Relaxed structures from a DFT study of one Cr atom on free-standing graphene with a six-atom hole (one ring) whose 6 rim atoms are replaced by O

They can include metastable forms and reference structures, such as a clean host or a free molecule. Learned potentials proposed many of the starting structures, and made any amorphous part.

A slab (C60CrO6, net moment 2 μB), relaxed in r2SCAN+rVV10:
67
Lattice="14.7285 0 0 -7.3642 12.7552 0 0 0 14" pbc="T T F"
O 6.777 9.891 6.067
C 5.946 9.241 6.868
Cr 7.869 10.964 7.094
C 6.095 7.838 7.224
C 4.805 9.919 7.297
O 4.837 11.317 7.261
C 7.363 7.155 7.367
C 11.068 0.7 7.52
O 12.274 1.4 7.489
C 6.137 4.984 7.5
C 8.597 4.989 7.546
C 4.91 5.673 7.539
C 7.367 5.723 7.462
C 4.9 7.101 7.459
C 3.684 12.048 7.469
C 8.601 0.714 7.632
C 7.369 1.432 7.64
C 9.834 1.408 7.582
C 4.91 2.836 7.63
C 7.368 2.842 7.582
C 9.826 2.836 7.575
C 12.296 2.791 7.578
C -1.21 3.484 7.642
C 3.665 3.527 7.646
C 11.072 3.528 7.592
C 6.132 3.553 7.568
C 8.603 3.554 7.565
C 3.677 4.945 7.622
C 11.059 4.945 7.643
C 9.824 5.676 7.614
C 3.665 7.786 7.574
C 8.609 7.863 7.571
C 3.643 9.205 7.577
C 2.453 11.349 7.609
C 3.669 0.705 7.75
C 6.136 0.714 7.702
O 2.462 1.396 7.714
C 4.905 1.412 7.693
O 0.005 2.799 7.65
C 2.439 2.794 7.681
C 1.217 3.486 7.672
C -1.222 4.909 7.702
C 1.231 4.912 7.69
C -2.438 5.635 7.712
C 0.004 5.632 7.731
C 2.447 5.638 7.665
C 2.444 7.067 7.675
C 9.822 7.106 7.674
C 8.7 9.285 7.72
C 2.432 9.921 7.671
C 1.233 12.053 7.674
C 0.007 7.049 7.776
C -2.432 7.061 7.785
C -3.658 7.781 7.795
C -1.216 7.772 7.817
C 1.23 7.773 7.75
C -1.203 9.204 7.842
C 1.23 9.205 7.753
C 0.013 9.922 7.795
C -2.444 11.349 7.84
C 0.007 11.334 7.758
C -3.677 12.061 7.832
C -1.223 12.054 7.772
C -3.606 9.194 7.879
C -4.814 9.868 7.88
C -2.405 9.92 7.877
O -4.859 11.32 7.933

A slab (C60CrO6, net moment 3 μB), relaxed in r2SCAN+rVV10:
67
Lattice="14.7285 0 0 -7.3642 12.7552 0 0 0 14" pbc="T T F"
C 3.648 0.71 0.019
C 6.126 0.714 0.02
C 8.606 0.714 0.02
C 11.082 0.71 0.02
O 2.438 1.413 0.019
C 4.889 1.412 0.019
C 7.367 1.425 0.019
C 9.844 1.415 0.02
O 12.3 1.407 0.019
O 0.002 2.819 0.019
C 2.432 2.814 0.019
C 4.9 2.835 0.019
C 7.367 2.837 0.019
C 9.834 2.835 0.019
C 12.304 2.818 0.019
C -1.211 3.516 0.019
C 1.219 3.514 0.019
C 3.662 3.536 0.019
C 6.13 3.544 0.019
C 8.604 3.545 0.019
C 11.074 3.535 0.019
C -1.223 4.941 0.019
C 1.229 4.941 0.019
C 3.676 4.956 0.019
C 6.135 4.969 0.019
C 8.598 4.969 0.019
C 11.057 4.957 0.019
C -2.447 5.664 0.019
C 0.003 5.662 0.019
C 2.451 5.663 0.019
C 4.912 5.674 0.019
C 7.368 5.686 0.019
C 9.822 5.675 0.019
C -2.452 7.094 0.02
C 0.002 7.082 0.02
C 2.455 7.092 0.02
C 4.916 7.103 0.019
C 7.367 7.106 0.019
C 9.817 7.105 0.019
C -3.687 7.812 0.02
C -1.229 7.8 0.02
C 1.233 7.799 0.02
C 3.691 7.81 0.02
C 6.141 7.821 0.019
C 8.593 7.827 0.019
C -3.699 9.234 0.02
C -1.235 9.225 0.02
C 1.238 9.225 0.02
C 3.7 9.23 0.02
C 6.14 9.246 0.019
C 8.594 9.251 0.019
C -2.464 9.936 0.02
C 0.002 9.932 0.02
C 2.468 9.934 0.02
C 4.935 9.942 0.02
C -4.929 9.954 0.019
O 7.363 9.96 0.019
C 0.001 11.345 0.02
O -4.934 11.357 0.019
C -2.478 11.359 0.02
C 2.48 11.357 0.02
O 4.942 11.358 0.019
C -3.714 12.066 0.02
C -1.238 12.056 0.02
C 1.242 12.056 0.02
C 3.712 12.07 0.02
Cr 7.113 12.33 0.019

A slab (C60O6), relaxed in r2SCAN+rVV10:
66
Lattice="14.7285 0 0 -7.3642 12.7552 0 0 0 14" pbc="T T F"
C 3.636 0.699 7.007
C 6.117 0.702 7.009
C 8.599 0.702 7.009
C 11.08 0.699 7.007
O 2.44 1.407 7.011
C 4.88 1.397 7.014
C 7.358 1.415 7.016
C 9.835 1.397 7.013
O 12.276 1.407 7.009
O -0.007 2.82 7.002
C 2.425 2.797 7.012
C 4.892 2.823 7.024
C 7.358 2.822 7.026
C 9.824 2.823 7.018
C 12.291 2.797 7.006
C -1.218 3.501 7
C 1.205 3.501 7.005
C 3.651 3.526 7.019
C 6.118 3.531 7.028
C 8.598 3.531 7.024
C 11.065 3.526 7.01
C -1.236 4.928 6.991
C 1.223 4.928 6.998
C 3.667 4.944 7.016
C 11.048 4.944 7.002
C 6.124 4.959 7.027
C 8.591 4.959 7.02
C -2.456 5.651 6.989
C -0.006 5.651 6.987
C 2.443 5.651 7.003
C 4.905 5.663 7.02
C 7.358 5.678 7.022
C 9.81 5.662 7.007
C -2.459 7.083 6.98
C -0.006 7.067 6.978
C 2.446 7.082 6.994
C 4.908 7.094 7.012
C 7.358 7.094 7.013
C 9.807 7.094 6.997
C -3.697 7.801 6.984
C -1.24 7.786 6.973
C 1.227 7.786 6.981
C 3.684 7.801 7
C 6.129 7.817 7.011
C 8.587 7.817 7.003
C -3.713 9.219 6.981
C -1.246 9.214 6.972
C 1.234 9.214 6.978
C 3.701 9.219 6.995
C 6.146 9.244 7.004
C 8.569 9.244 6.997
C -4.94 9.948 6.99
C -2.473 9.922 6.977
C -0.006 9.923 6.976
C 2.46 9.922 6.987
C 4.927 9.948 6.999
O 7.358 9.925 7.002
O -4.924 11.338 6.991
C -2.484 11.348 6.987
C -0.006 11.33 6.987
C 2.471 11.348 6.993
O 4.911 11.338 6.998
C -3.728 12.046 6.995
C -1.247 12.043 6.993
C 1.234 12.043 6.996
C 3.715 12.046 7
